Relaxed structures from a DFT study of a Si dangling bond (backed by three Si, a centre of the Pb family) near the interface of SiO2 on Si(001)

They can include metastable forms and reference structures, such as a clean host or a free molecule. Learned potentials proposed many of the starting structures, and made any amorphous part.

A periodic cell (H11O172Si332, net moment 1 μB), relaxed in HSE06:
515
Lattice="12.1738 12.1738 0 -12.1738 12.1738 0 -0.3008 0.1299 29.8115" pbc="T T T"
O 0.971 8.331 0.034
O 0.971 20.505 0.034
O 5.983 6.082 0.133
Si -2.802 11.264 0.133
Si 9.372 11.264 0.133
O 5.983 18.256 0.133
O -8.349 13.551 0.253
O 3.824 13.551 0.253
Si 2.465 8.956 0.42
Si 2.465 21.129 0.42
O -1.739 10.117 0.515
O -1.739 22.29 0.515
Si 4.493 5.561 0.649
Si -9.902 13.099 0.569
Si 2.272 13.099 0.569
Si 4.493 17.734 0.649
Si -4.704 6.626 0.697
Si -0.445 7.686 0.656
Si -5.042 10.572 0.656
Si 7.131 10.572 0.656
Si -6.871 14.091 0.722
Si 5.303 14.091 0.722
Si -4.704 18.8 0.697
Si -0.445 19.86 0.656
Si -0.261 3.914 0.768
Si -0.261 16.088 0.768
Si -2.607 3.297 0.929
Si -2.607 15.471 0.929
O -2.304 12.505 1.023
O 9.87 12.504 1.023
Si -9.844 10.983 1.705
Si 2.33 10.983 1.705
Si 3.525 7.345 1.837
Si 3.524 19.519 1.837
Si -1.258 9.44 1.948
Si -1.258 21.614 1.948
Si 1.123 2.437 1.974
Si -0.068 5.878 2.007
Si -4.962 8.596 1.956
Si 7.212 8.596 1.956
Si -6.051 12.253 1.951
Si 6.123 12.253 1.951
Si 1.123 14.61 1.974
Si -0.068 18.052 2.008
Si -3.754 4.978 2.063
Si -7.346 15.915 2.08
Si 4.828 15.915 2.079
Si -3.754 17.152 2.063
Si -2.51 13.577 2.241
Si 9.664 13.577 2.241
Si 0.525 10.418 3.187
Si -7.993 11.561 3.165
Si 4.181 11.561 3.165
Si 0.525 22.592 3.187
Si 2.928 3.146 3.33
Si 1.773 6.646 3.275
Si -6.844 8.013 3.255
Si 5.33 8.013 3.255
Si 2.928 15.32 3.33
Si 1.773 18.82 3.275
Si -1.919 5.562 3.409
Si -3.127 9.097 3.352
Si 9.047 9.097 3.352
Si -5.528 16.463 3.426
Si 6.646 16.463 3.426
Si -1.919 17.736 3.409
Si -0.585 1.782 3.466
Si -4.363 12.865 3.457
Si 7.811 12.865 3.457
Si -0.585 13.956 3.466
Si 1.133 8.551 4.56
Si -7.417 9.806 4.644
Si 4.757 9.805 4.644
Si -8.622 13.398 4.573
Si 3.552 13.398 4.573
Si 1.133 20.724 4.559
Si -1.292 3.681 4.704
Si 2.37 4.921 4.735
Si -6.178 6.183 4.654
Si 5.996 6.183 4.654
Si -3.727 10.964 4.688
Si 8.447 10.963 4.688
Si -0.044 12.111 4.739
Si -1.292 15.855 4.705
Si 2.37 17.095 4.735
Si -0.044 24.285 4.739
Si -2.516 7.349 4.779
Si -4.965 14.661 4.802
Si 7.208 14.661 4.802
Si -2.516 19.523 4.779
Si 4.206 5.533 6.05
Si -0.644 7.975 6.033
Si 2.936 9.158 5.986
Si -5.576 10.371 6.023
Si 6.598 10.37 6.024
Si -10.388 12.787 6.027
Si 1.785 12.787 6.027
Si -6.839 14.012 6.03
Si 5.335 14.011 6.03
Si 4.206 17.706 6.05
Si -0.644 20.149 6.032
Si 2.935 21.332 5.986
Si -3.104 3.077 6.087
Si 0.525 4.309 6.055
Si -4.371 6.739 6.069
Si -1.908 11.559 6.06
Si 10.265 11.559 6.06
Si -3.104 15.251 6.088
Si 0.526 16.482 6.055
Si -4.371 18.913 6.07
Si 1.145 2.458 7.373
Si -3.743 4.906 7.419
Si -0.07 6.138 7.397
Si 3.57 7.356 7.387
Si -4.968 8.562 7.417
Si 7.207 8.561 7.418
Si -1.291 9.758 7.428
Si -9.813 10.969 7.388
Si 2.361 10.969 7.388
Si -6.186 12.199 7.385
Si 5.987 12.198 7.385
Si -2.502 13.406 7.404
Si 9.671 13.407 7.403
Si 1.146 14.631 7.373
Si -7.395 15.853 7.387
Si 4.778 15.853 7.388
Si -3.742 17.08 7.419
Si -0.07 18.311 7.397
Si 3.57 19.529 7.387
Si -1.291 21.932 7.427
Si -0.678 1.861 8.745
Si -4.349 12.815 8.737
Si 7.824 12.816 8.735
Si -0.677 14.034 8.746
Si -9.216 15.255 8.742
Si 2.958 15.254 8.743
Si -1.902 5.524 8.751
Si 1.755 6.728 8.752
Si -6.784 7.94 8.773
Si 5.39 7.94 8.773
Si -3.131 9.147 8.775
Si 0.533 10.398 8.763
Si -8 11.577 8.751
Si 4.174 11.576 8.752
Si -5.572 16.448 8.76
Si 6.602 16.447 8.76
Si -1.901 17.698 8.751
Si 1.755 18.901 8.751
Si -3.129 21.32 8.776
Si 0.533 22.572 8.762
Si -1.277 3.695 10.105
Si 2.372 4.9 10.111
Si -2.539 7.307 10.133
Si 1.124 8.55 10.092
Si -7.389 9.769 10.116
Si 4.785 9.768 10.117
Si -3.738 11 10.1
Si 8.437 11.002 10.098
Si -12.249 12.232 10.116
Si -0.074 12.231 10.118
Si -8.612 13.423 10.092
Si 3.562 13.421 10.093
Si -4.941 14.635 10.113
Si 7.232 14.634 10.114
Si -1.276 15.869 10.105
Si 2.372 17.074 10.111
Si -6.186 18.267 10.132
Si 5.987 18.267 10.132
Si -2.536 19.48 10.135
Si 1.123 20.725 10.091
Si -0.699 7.931 11.45
Si 2.948 9.137 11.441
Si -6.782 14.022 11.443
Si 5.391 14.021 11.444
Si 2.947 21.314 11.438
Si -3.112 3.105 11.462
Si 0.566 4.277 11.468
Si 4.169 5.495 11.516
Si -4.359 6.677 11.505
Si -5.564 10.4 11.457
Si 6.611 10.402 11.455
Si -1.915 11.629 11.454
Si 10.258 11.63 11.452
Si -10.429 12.839 11.479
Si 1.746 12.836 11.481
Si -3.112 15.279 11.462
Si 0.568 16.45 11.469
Si 4.169 17.669 11.516
Si -4.358 18.851 11.504
Si -0.695 20.102 11.453
Si -0.041 6.105 12.795
Si 3.531 7.344 12.85
Si -4.987 8.55 12.777
Si 7.189 8.553 12.772
Si -1.341 9.769 12.761
Si -9.844 10.963 12.759
Si 2.331 10.96 12.763
Si -6.177 12.226 12.822
Si 5.996 12.225 12.823
Si -2.496 13.474 12.816
Si 9.678 13.474 12.816
Si -7.369 15.813 12.844
Si 4.804 15.813 12.844
Si -0.035 18.276 12.801
Si 3.53 19.522 12.845
Si -1.342 21.944 12.759
Si 1.184 2.486 12.887
Si -3.731 4.862 12.913
Si 1.185 14.658 12.888
Si -3.73 17.037 12.913
Si 5.377 7.981 14.15
Si -3.187 9.202 14.105
Si 8.988 9.202 14.104
Si 0.502 10.319 14.084
Si -8.035 11.555 14.117
Si 4.14 11.55 14.122
Si 0.5 22.499 14.08
Si -0.68 1.904 14.205
Si -1.821 5.511 14.174
Si 1.729 6.695 14.234
Si -6.801 7.98 14.151
Si -4.347 12.926 14.155
Si 7.827 12.925 14.155
Si -0.68 14.076 14.203
Si -1.819 17.683 14.175
Si 1.735 18.869 14.238
Si -9.124 15.183 14.279
Si 3.049 15.187 14.281
Si -5.598 16.395 14.274
Si 6.574 16.397 14.274
Si -2.457 7.405 15.415
Si -3.804 11.068 15.424
Si 8.369 11.067 15.423
Si -0.102 12.151 15.406
Si -2.457 19.578 15.414
Si -0.101 24.326 15.409
Si -6.2 6.166 15.476
Si -7.402 9.786 15.528
Si 4.771 9.779 15.536
Si -6.193 18.336 15.478
Si 1.052 20.717 15.545
Si -1.254 3.715 15.626
Si 2.492 4.886 15.589
Si 1.056 8.539 15.553
Si -8.584 13.271 15.616
Si 3.59 13.272 15.615
Si -1.251 15.886 15.628
Si 2.501 17.069 15.593
Si -5.03 14.567 15.744
Si 7.143 14.565 15.743
Si -4.233 6.597 16.633
Si -4.229 18.77 16.637
Si -1.892 11.431 16.709
Si 10.281 11.431 16.709
Si -9.339 9.351 16.802
Si 2.834 9.35 16.817
Si -5.736 10.929 16.756
Si 6.438 10.926 16.756
Si -10.397 12.271 16.794
Si 1.774 12.275 16.791
Si -3.291 3.561 16.876
Si 0.678 4.317 16.923
Si 4.268 5.657 16.946
Si -0.924 8.455 16.867
Si -3.287 15.733 16.877
Si 0.683 16.492 16.921
Si -0.924 20.629 16.866
Si -6.644 13.217 16.991
Si 5.531 13.213 16.99
Si 4.306 17.747 17.001
O -3.883 5.071 17.107
O -3.877 17.244 17.109
O -1.435 9.951 17.233
O -1.436 22.125 17.232
O -9.849 10.816 17.302
O 2.323 10.821 17.298
O 0.402 5.766 17.608
O 0.399 17.94 17.605
H 4.794 16.52 17.697
O -4.327 7.634 17.888
H -2.135 12.31 17.883
H 10.037 12.31 17.882
O -4.319 19.808 17.891
O -5.298 10.159 18.15
O 3.083 20.593 18.139
O 1.044 3.332 18.17
O 3.073 8.451 18.182
O 6.878 10.157 18.151
O -10.902 12.929 18.194
O 1.266 12.933 18.189
O 1.054 15.511 18.17
O -2.958 3.113 18.416
O -0.837 7.833 18.373
O -2.956 15.285 18.417
O -0.835 20.008 18.371
Si 4.145 7.315 18.644
Si 4.153 19.472 18.641
Si -0.472 6.341 18.835
Si -5.143 8.682 18.796
Si 7.034 8.68 18.796
Si -0.472 18.515 18.833
O -6.628 8.069 18.949
O 5.55 8.063 18.944
Si 1.585 2.085 19.036
O -1.807 5.463 18.982
Si 1.586 14.258 19.035
O -1.808 17.638 18.982
Si -7.574 13.505 19.203
Si 4.602 13.499 19.203
O -8.978 14.36 19.229
O 3.196 14.351 19.232
Si -2.51 4.147 19.588
Si -2.51 16.321 19.589
O -7.868 12.017 19.814
O 4.31 12.011 19.814
O 3.728 6.715 20.117
O 3.727 18.891 20.12
O 0.398 6.337 20.173
O -4.338 8.832 20.183
O 7.835 8.831 20.186
O -6.547 14.282 20.186
O 5.628 14.278 20.185
O 0.398 18.51 20.172
O 0.781 1.974 20.436
O -3.768 4.64 20.443
O 0.78 14.148 20.434
O -3.769 16.812 20.444
O -1.419 3.401 20.476
O -1.417 15.577 20.477
H -10.051 11.002 20.619
H 2.123 11.003 20.619
O -6.092 17.907 20.801
O 6.082 17.909 20.801
H 2.4 7.962 21.065
O -3.454 11.145 21.137
O 8.718 11.144 21.138
Si -8.719 11.392 21.072
Si 3.456 11.39 21.072
O -1.587 13.044 21.139
O 10.588 13.042 21.14
O -4.177 13.633 21.095
O 7.998 13.634 21.096
H 2.406 20.126 21.066
Si -0.64 2.192 21.173
Si -0.64 14.367 21.173
Si 4.707 6.357 21.379
Si 4.708 18.532 21.382
Si -4.905 4.92 21.528
Si -4.055 9.696 21.521
Si 8.119 9.695 21.522
Si -5.628 14.193 21.512
Si 6.546 14.193 21.511
Si -4.905 17.094 21.529
Si 0.533 6.958 21.652
O 1.707 8.059 21.722
O -7.966 10.109 21.703
O 4.207 10.107 21.703
Si -3.061 12.611 21.661
Si 9.113 12.61 21.662
Si 0.534 19.133 21.651
O 1.709 20.233 21.718
O -0.852 7.663 22.059
O -5.458 15.686 22.103
O 6.715 15.687 22.101
O -0.85 19.839 22.058
O -7.13 7.701 22.201
O 5.043 7.699 22.199
O -8.829 12.531 22.219
O 3.347 12.531 22.218
O 4.007 5.234 22.299
O -5.454 9.806 22.305
O 6.719 9.804 22.306
O 4.009 17.409 22.301
O -2.986 9.02 22.502
O -2.986 21.194 22.503
O 0.792 5.7 22.632
Si -6.939 9.255 22.595
Si 5.234 9.253 22.595
O -6.32 13.254 22.644
O 5.855 13.254 22.645
O 0.793 17.874 22.631
O -0.401 2.654 22.703
O -0.4 14.828 22.703
O -4.404 5.813 22.781
O -4.403 17.988 22.781
O -2.204 4.57 23.207
Si -1.793 8.236 23.221
Si -7.842 13.316 23.22
Si 4.333 13.316 23.22
O -8.277 14.863 23.178
O 3.897 14.863 23.178
O -2.204 16.743 23.206
Si -1.792 20.41 23.221
O -3.131 12.703 23.276
O 9.042 12.702 23.277
Si 3.879 4.24 23.569
Si 3.88 16.414 23.57
Si -1.167 3.51 23.842
Si -1.166 15.684 23.842
Si -3.22 5.64 23.868
Si -3.219 17.814 23.868
O -2.445 7.034 24.094
O -2.443 19.207 24.093
Si 1.083 5.317 24.163
O -0.911 9.15 24.23
O -7.175 9.42 24.196
O 4.998 9.418 24.196
Si 1.083 17.492 24.162
O -0.911 21.324 24.23
O 2.463 4.518 24.273
O 2.463 16.692 24.273
O -0.868 12.417 24.483
O 11.306 12.417 24.483
Si -2.318 13.111 24.601
Si 9.856 13.11 24.602
O -2.064 2.523 24.746
O -0.079 4.326 24.713
O -7.934 12.637 24.694
O 4.24 12.637 24.694
O -2.062 14.696 24.747
O -0.078 16.5 24.712
O -7.129 16.703 24.659
O 5.045 16.702 24.66
O 1.147 6.669 25.026
O -10.476 11.998 24.981
O 1.698 11.998 24.98
O 1.148 18.843 25.026
O 4.804 7.057 25.161
O 4.804 19.231 25.16
O -3.768 5.109 25.282
O -3.767 17.283 25.282
Si -6.738 8.51 25.468
Si 5.435 8.51 25.468
O -5.116 8.505 25.634
O 7.058 8.504 25.634
Si -11.949 12.154 25.628
Si 0.225 12.154 25.627
Si -0.997 9.371 25.84
Si -9.087 12.282 25.774
Si 3.087 12.282 25.774
Si -0.997 21.545 25.84
Si 4.948 5.612 25.857
O -3.103 12.629 25.905
O 9.071 12.629 25.906
Si 4.948 17.787 25.857
O -2.584 9.415 26.122
O -2.584 21.588 26.122
O -0.244 10.741 26.302
O -0.245 22.915 26.303
Si 1.127 7.372 26.475
O 2.262 8.523 26.513
Si 1.127 19.546 26.475
O 2.262 20.696 26.514
O 0.322 1.303 26.599
O -0.302 8.128 26.63
Si -4.099 9.27 26.643
Si 8.075 9.27 26.643
O 0.322 13.476 26.598
O -0.302 20.302 26.63
O -8.869 11.009 26.738
O 3.305 11.009 26.738
O -9.261 13.568 26.75
O 2.913 13.568 26.749
O -5.889 17.902 26.741
O 6.285 17.903 26.741
Si -4.417 5.074 26.754
O 3.688 5.218 26.766
O -4.702 10.762 26.833
O 7.472 10.762 26.833
Si -4.416 17.248 26.753
O 3.687 17.394 26.766
O -7.362 8.988 26.887
O 4.811 8.988 26.887
Si -3.879 12.104 27.198
Si 8.294 12.104 27.199
O -4.704 15.732 27.211
O 7.469 15.732 27.211
Si -8.857 9.485 27.266
Si 3.317 9.485 27.266
Si -10.61 14.098 27.481
Si 1.564 14.098 27.48
O 1.755 3.545 27.637
O 1.401 6.2 27.579
O 1.756 15.718 27.637
O 1.4 18.374 27.579
Si 2.489 5 27.815
O -3.449 5.889 27.771
O -4.88 13.22 27.776
O 7.294 13.22 27.776
Si 2.489 17.174 27.814
O -3.449 18.063 27.771
O -4.007 8.479 28.046
O -4.006 20.652 28.046
O -2.841 11.733 28.379
O 9.332 11.732 28.379
Si -4.877 14.696 28.428
Si 7.296 14.696 28.428
Si -3.436 7.159 28.808
Si -3.436 19.332 28.808
O -9.165 9.391 28.854
O 3.009 9.391 28.854
O -10.887 13.389 28.911
O 1.287 13.389 28.911
H -0.167 4.277 29.169
H -6.133 10.487 29.228
H 6.041 10.487 29.228
H -0.166 16.451 29.17
O 3.174 5.172 29.274
O -1.911 7.429 29.349
O -6.27 14.77 29.265
O 5.903 14.77 29.265
O 3.174 17.346 29.274
O -1.911 19.602 29.349
O -3.612 14.995 29.379
O 8.561 14.995 29.379
